Relaxed structures from a DFT study of Fe on Ga's site at the I2 stacking fault on (0001) in GaN (P63mc)

They can include metastable forms and reference structures, such as a clean host or a free molecule. Learned potentials proposed many of the starting structures, and made any amorphous part.

A guest at one site (FeGa119N120, net moment 5 μB), relaxed in r2SCAN:
240
Lattice="9.551 -5.5143 0 0 11.0286 0 -1.5918 -0.9191 25.9299" pbc="T T T"
N 4.776 -2.758 1.948
N 7.959 -2.758 1.948
N 0 -0.001 1.948
N 3.184 -0.001 1.948
N 6.368 -0.001 1.948
N 1.592 2.757 1.948
N 4.776 2.757 1.948
N 7.96 2.757 1.948
N 0 5.514 1.948
N 3.184 5.514 1.948
N 6.368 5.514 1.948
N 1.592 8.271 1.948
Ga 6.368 -3.677 2.589
Ga 1.592 -0.92 2.588
Ga 4.776 -0.92 2.588
Ga 7.96 -0.92 2.589
Ga 0 1.837 2.588
Ga 3.184 1.837 2.589
Ga 6.368 1.837 2.588
Ga 1.592 4.595 2.588
Ga 4.776 4.595 2.588
Ga 7.959 4.594 2.589
Ga 0 7.352 2.589
Ga 3.184 7.352 2.589
N 6.368 -3.677 4.541
N 1.591 -0.92 4.539
N 4.777 -0.92 4.539
N 7.96 -0.92 4.541
N -0.001 1.836 4.539
N 3.184 1.837 4.541
N 6.369 1.836 4.539
N 1.592 4.596 4.539
N 4.775 4.596 4.539
N 7.959 4.594 4.541
N 0 7.352 4.541
N 3.184 7.352 4.541
Ga 4.776 -2.758 5.182
Ga 7.959 -2.758 5.182
Ga 0 -0.001 5.181
Ga 3.184 -0.003 5.178
Ga 6.368 -0.001 5.181
Ga 1.59 2.758 5.178
Ga 4.778 2.758 5.178
Ga 7.96 2.756 5.182
Ga 0 5.514 5.182
Ga 3.184 5.514 5.181
Ga 6.367 5.514 5.182
Ga 1.592 8.271 5.182
N 4.777 -2.761 7.134
N 7.956 -2.758 7.134
N 0 -0.001 7.133
N 3.184 -0.02 7.127
N 6.368 -0.001 7.133
N 1.575 2.766 7.127
N 4.793 2.766 7.127
N 7.963 2.757 7.134
N -0.002 5.516 7.134
N 3.184 5.514 7.133
N 6.37 5.516 7.134
N 1.591 8.268 7.134
Ga 6.368 -3.677 7.776
Ga 1.59 -0.923 7.775
Ga 4.778 -0.922 7.775
Ga 7.96 -0.92 7.774
Ga -0.003 1.837 7.775
Fe 3.184 1.837 7.772
Ga 6.371 1.837 7.775
Ga 1.591 4.598 7.775
Ga 4.777 4.598 7.775
Ga 7.959 4.594 7.774
Ga 0 7.352 7.776
Ga 3.184 7.353 7.774
N 6.368 -3.677 9.728
N 1.592 -0.921 9.727
N 4.776 -0.921 9.727
N 7.959 -0.92 9.727
N -0.001 1.838 9.727
N 3.184 1.837 9.738
N 6.369 1.838 9.727
N 1.591 4.595 9.727
N 4.777 4.595 9.727
N 7.96 4.595 9.727
N 0 7.352 9.728
N 3.184 7.351 9.727
Ga 4.776 -2.759 10.366
Ga 7.959 -2.757 10.366
Ga 0.001 0 10.366
Ga 3.184 -0.004 10.367
Ga 6.367 0 10.366
Ga 1.59 2.758 10.367
Ga 4.778 2.758 10.367
Ga 7.96 2.757 10.366
Ga -0.001 5.514 10.366
Ga 3.184 5.513 10.366
Ga 6.369 5.514 10.366
Ga 1.592 8.27 10.366
N 4.776 -2.758 12.32
N 7.959 -2.757 12.32
N 0.001 0 12.32
N 3.184 -0.002 12.322
N 6.367 0 12.32
N 1.591 2.757 12.322
N 4.777 2.757 12.322
N 7.96 2.757 12.32
N 0 5.514 12.32
N 3.184 5.513 12.32
N 6.368 5.514 12.32
N 1.592 8.27 12.32
Ga 7.96 -4.596 12.962
Ga 3.184 -1.84 12.963
Ga 6.367 -1.839 12.962
Ga 1.592 0.919 12.961
Ga 4.776 0.919 12.961
Ga 7.959 0.919 12.962
Ga -0.001 3.676 12.963
Ga 3.184 3.675 12.961
Ga 6.369 3.676 12.963
Ga 1.592 6.432 12.962
Ga 4.776 6.432 12.962
Ga 0.001 9.19 12.962
N 7.96 -4.596 14.915
N 3.184 -1.839 14.916
N 6.367 -1.839 14.915
N 1.592 0.918 14.915
N 4.776 0.918 14.915
N 7.959 0.918 14.915
N 0 3.676 14.916
N 3.184 3.676 14.915
N 6.368 3.676 14.916
N 1.592 6.433 14.915
N 4.776 6.433 14.915
N 0 9.19 14.915
Ga 6.368 -3.677 15.558
Ga 1.592 -0.92 15.558
Ga 4.776 -0.92 15.558
Ga 7.959 -0.92 15.558
Ga 0 1.837 15.558
Ga 3.184 1.837 15.558
Ga 6.367 1.837 15.558
Ga 1.592 4.594 15.558
Ga 4.776 4.594 15.558
Ga 7.96 4.595 15.558
Ga 0 7.352 15.558
Ga 3.184 7.351 15.558
N 6.368 -3.677 17.51
N 1.592 -0.92 17.51
N 4.776 -0.92 17.51
N 7.959 -0.92 17.51
N 0 1.837 17.51
N 3.184 1.837 17.51
N 6.368 1.837 17.51
N 1.592 4.595 17.51
N 4.776 4.595 17.51
N 7.96 4.595 17.51
N 0 7.352 17.51
N 3.184 7.352 17.51
Ga 3.184 -1.839 18.15
Ga 1.592 0.918 18.15
Ga 4.776 0.918 18.15
Ga 7.959 0.918 18.15
Ga 0 3.676 18.15
Ga 3.184 3.675 18.15
Ga 6.368 3.676 18.15
Ga 1.592 6.433 18.15
Ga 4.776 6.433 18.15
Ga 7.959 -4.596 18.15
Ga 6.368 -1.839 18.15
Ga 0 9.19 18.15
N 7.959 -4.596 20.102
N 3.184 -1.839 20.102
N 6.368 -1.839 20.102
N 1.592 0.918 20.102
N 4.776 0.918 20.102
N 7.959 0.918 20.102
N 0 3.675 20.102
N 3.184 3.675 20.102
N 6.368 3.676 20.102
N 1.592 6.433 20.102
N 4.776 6.433 20.102
N 0 9.19 20.102
Ga 6.368 -3.677 20.742
Ga 1.592 -0.92 20.742
Ga 4.776 -0.92 20.742
Ga 7.959 -0.92 20.742
Ga 0 1.837 20.742
Ga 3.184 1.837 20.742
Ga 6.368 1.837 20.742
Ga 1.592 4.594 20.742
Ga 4.776 4.595 20.742
Ga 7.959 4.595 20.742
Ga 0 7.352 20.742
Ga 3.184 7.352 20.742
N 6.368 -3.677 22.694
N 1.592 -0.92 22.694
N 4.776 -0.92 22.694
N 7.959 -0.92 22.694
N 0 1.837 22.694
N 3.184 1.837 22.694
N 6.368 1.837 22.694
N 1.592 4.595 22.694
N 4.776 4.595 22.694
N 7.959 4.595 22.694
N 0 7.352 22.694
N 3.184 7.352 22.694
Ga 7.959 -4.596 23.334
Ga 3.184 -1.839 23.334
Ga 6.368 -1.839 23.334
Ga 1.592 0.918 23.334
Ga 4.776 0.918 23.334
Ga 7.959 0.918 23.334
Ga 0 3.675 23.334
Ga 3.184 3.675 23.334
Ga 6.368 3.675 23.334
Ga 1.592 6.433 23.334
Ga 4.776 6.433 23.334
Ga 0 9.19 23.334
N 7.959 -4.596 25.286
N 3.184 -1.839 25.286
N 6.368 -1.839 25.286
N 1.592 0.918 25.286
N 4.776 0.918 25.286
N 7.959 0.918 25.286
N 0 3.676 25.286
N 3.184 3.676 25.286
N 6.368 3.675 25.286
N 1.592 6.433 25.286
N 4.776 6.433 25.286
N 0 9.19 25.286
Ga 3.184 -3.677 25.926
Ga 6.368 -3.677 25.926
Ga -1.592 -0.92 25.926
Ga 1.592 -0.92 25.926
Ga 4.776 -0.92 25.926
Ga 0 1.837 25.926
Ga 3.184 1.837 25.926
Ga 6.368 1.837 25.926
Ga -1.592 4.595 25.926
Ga 1.592 4.595 25.926
Ga 4.776 4.595 25.926
Ga 0 7.352 25.926

A guest at one site (FeGa119N120, net moment 5 μB), relaxed in r2SCAN:
240
Lattice="9.551 -5.5143 0 0 11.0286 0 -1.5918 -0.9191 25.9299" pbc="T T T"
Ga 6.368 0 -0.002
Ga 3.184 5.514 -0.002
N 4.776 -2.757 1.949
N 7.959 -2.756 1.949
N 3.185 0 1.949
N 6.368 0 1.95
N 1.592 2.758 1.949
N 4.775 2.757 1.949
N 7.959 2.756 1.949
N 0 5.515 1.949
N 3.184 5.514 1.95
N 6.366 5.514 1.949
N 1.593 8.271 1.949
N 0 0 1.961
Ga 6.368 -3.676 2.589
Ga 1.595 -0.921 2.59
Ga 4.776 -0.919 2.59
Ga 7.96 -0.918 2.59
Ga 0 1.842 2.59
Ga 3.184 1.838 2.589
Ga 6.367 1.838 2.59
Ga 1.592 4.596 2.59
Ga 4.775 4.595 2.59
Ga 7.956 4.594 2.59
Ga 0 7.353 2.589
Ga 3.185 7.352 2.59
N 6.368 -3.676 4.541
N 1.594 -0.92 4.543
N 4.776 -0.919 4.542
N 7.959 -0.919 4.542
N 0 1.84 4.543
N 3.184 1.838 4.541
N 6.367 1.838 4.542
N 1.592 4.596 4.542
N 4.775 4.595 4.542
N 7.958 4.594 4.543
N 0 7.353 4.541
N 3.184 7.352 4.542
Ga 4.776 -2.757 5.182
Ga 7.959 -2.756 5.183
Ga 0 0 5.179
Ga 3.185 0 5.183
Ga 6.368 0 5.182
Ga 1.593 2.758 5.183
Ga 4.776 2.757 5.182
Ga 7.959 2.757 5.183
Ga 0 5.515 5.182
Ga 3.184 5.514 5.182
Ga 6.367 5.515 5.183
Ga 1.592 8.271 5.183
N 4.776 -2.757 7.134
N 7.959 -2.757 7.134
N 0 0 7.132
N 3.184 0 7.134
N 6.368 0 7.134
N 1.592 2.757 7.134
N 4.776 2.757 7.134
N 7.959 2.757 7.134
N 0 5.514 7.134
N 3.184 5.514 7.134
N 6.367 5.515 7.134
N 1.592 8.271 7.134
Ga 6.367 -3.676 7.774
Ga 1.592 -0.919 7.773
Ga 4.776 -0.919 7.774
Ga 7.959 -0.919 7.774
Ga 0 1.838 7.773
Ga 3.184 1.838 7.774
Ga 6.367 1.838 7.774
Ga 1.592 4.595 7.774
Ga 4.776 4.595 7.774
Ga 7.96 4.596 7.773
Ga 0 7.352 7.774
Ga 3.184 7.352 7.774
N 6.368 -3.676 9.726
N 1.592 -0.919 9.726
N 4.776 -0.919 9.726
N 7.959 -0.919 9.726
N 0 1.838 9.726
N 3.184 1.838 9.726
N 6.368 1.838 9.726
N 1.592 4.595 9.726
N 4.776 4.595 9.726
N 7.959 4.595 9.726
N 0 7.353 9.726
N 3.184 7.353 9.726
Ga 4.776 -2.757 10.365
Ga 7.96 -2.757 10.365
Ga 0 0 10.365
Ga 3.184 0 10.365
Ga 6.368 0 10.365
Ga 1.592 2.757 10.365
Ga 4.776 2.757 10.365
Ga 7.959 2.757 10.365
Ga 0 5.514 10.365
Ga 3.184 5.514 10.365
Ga 6.368 5.514 10.365
Ga 1.592 8.272 10.365
N 4.776 -2.757 12.319
N 7.959 -2.757 12.319
N 0 0 12.319
N 3.184 0 12.319
N 6.368 0 12.319
N 1.592 2.757 12.319
N 4.776 2.757 12.319
N 7.959 2.757 12.319
N 0 5.514 12.319
N 3.184 5.514 12.319
N 6.368 5.514 12.319
N 1.592 8.272 12.319
Ga 7.959 -4.595 12.96
Ga 3.184 -1.838 12.96
Ga 6.368 -1.838 12.96
Ga 1.592 0.919 12.96
Ga 4.776 0.919 12.96
Ga 7.959 0.919 12.96
Ga 0 3.676 12.96
Ga 3.184 3.676 12.96
Ga 6.368 3.676 12.96
Ga 1.592 6.434 12.96
Ga 4.776 6.433 12.96
Ga 0 9.191 12.96
N 7.959 -4.595 14.914
N 3.184 -1.838 14.914
N 6.367 -1.838 14.914
N 1.592 0.919 14.914
N 4.776 0.919 14.914
N 7.959 0.919 14.914
N 0 3.676 14.914
N 3.184 3.676 14.914
N 6.367 3.676 14.914
N 1.592 6.433 14.914
N 4.776 6.433 14.914
N 0 9.191 14.914
Ga 6.367 -3.676 15.557
Ga 1.592 -0.919 15.557
Ga 4.776 -0.919 15.556
Ga 7.959 -0.919 15.556
Ga 0 1.838 15.557
Ga 3.184 1.838 15.556
Ga 6.367 1.838 15.557
Ga 1.592 4.595 15.556
Ga 4.776 4.595 15.557
Ga 7.959 4.595 15.557
Ga 0 7.353 15.557
Ga 3.184 7.353 15.556
N 6.367 -3.676 17.508
N 1.592 -0.919 17.508
N 4.776 -0.919 17.508
N 7.959 -0.919 17.508
N 0 1.838 17.508
N 3.184 1.838 17.508
N 6.367 1.838 17.508
N 1.592 4.595 17.508
N 4.776 4.595 17.508
N 7.959 4.595 17.508
N 0 7.352 17.508
N 3.184 7.353 17.508
Ga 7.959 -4.595 18.148
Ga 3.184 -1.838 18.148
Ga 6.367 -1.838 18.148
Ga 1.592 0.919 18.148
Ga 4.776 0.919 18.148
Ga 7.959 0.919 18.148
Ga 0 3.676 18.148
Ga 3.184 3.676 18.148
Ga 6.367 3.676 18.148
Ga 1.592 6.433 18.148
Ga 4.775 6.434 18.148
Ga 0 9.191 18.148
N 7.959 -4.595 20.1
N 3.184 -1.838 20.1
N 6.367 -1.838 20.1
N 1.592 0.919 20.1
N 4.775 0.919 20.1
N 7.959 0.919 20.1
N 0 3.677 20.1
N 3.184 3.676 20.1
N 6.367 3.676 20.1
N 1.592 6.433 20.1
N 4.775 6.434 20.1
N 0 9.191 20.1
Ga 6.367 -3.676 20.74
Ga 1.592 -0.919 20.74
Ga 4.776 -0.919 20.741
Ga 7.959 -0.919 20.741
Ga 0.001 1.838 20.74
Ga 3.184 1.838 20.741
Ga 6.368 1.838 20.74
Ga 1.592 4.595 20.741
Ga 4.775 4.596 20.74
Ga 7.959 4.595 20.741
Ga 0 7.352 20.74
Ga 3.184 7.353 20.741
N 6.366 -3.676 22.691
N 1.593 -0.918 22.691
N 4.776 -0.919 22.693
N 7.959 -0.92 22.693
N 0.002 1.839 22.691
N 3.184 1.839 22.693
N 6.368 1.837 22.691
N 1.592 4.595 22.693
N 4.774 4.596 22.691
N 7.959 4.595 22.693
N 0 7.351 22.691
N 3.183 7.353 22.693
Ga 7.959 -4.592 23.33
Ga 3.184 -1.838 23.334
Ga 6.367 -1.838 23.334
Ga 1.593 0.92 23.333
Ga 4.776 0.919 23.334
Ga 7.959 0.919 23.333
Ga 0 3.676 23.334
Ga 3.184 3.677 23.334
Ga 6.365 3.675 23.33
Ga 1.592 6.433 23.334
Ga 4.775 6.434 23.333
Ga 0.003 9.189 23.33
N 7.959 -4.576 25.28
N 3.187 -1.838 25.286
N 6.366 -1.835 25.286
N 1.593 0.919 25.285
N 4.774 0.916 25.286
N 7.959 0.919 25.285
N 0.002 3.679 25.286
N 3.18 3.676 25.286
N 6.351 3.667 25.279
N 1.594 6.431 25.286
N 4.775 6.434 25.285
N 0.017 9.181 25.279
Ga 3.183 -3.676 25.926
Ga 6.365 -3.673 25.927
Fe -1.592 -0.919 25.925
Ga 1.596 -0.918 25.927
Ga 0.003 1.841 25.927
Ga 3.185 1.839 25.926
Ga 6.366 1.835 25.927
Ga -1.592 4.594 25.926
Ga 4.772 4.596 25.927
Ga 0.001 7.349 25.927
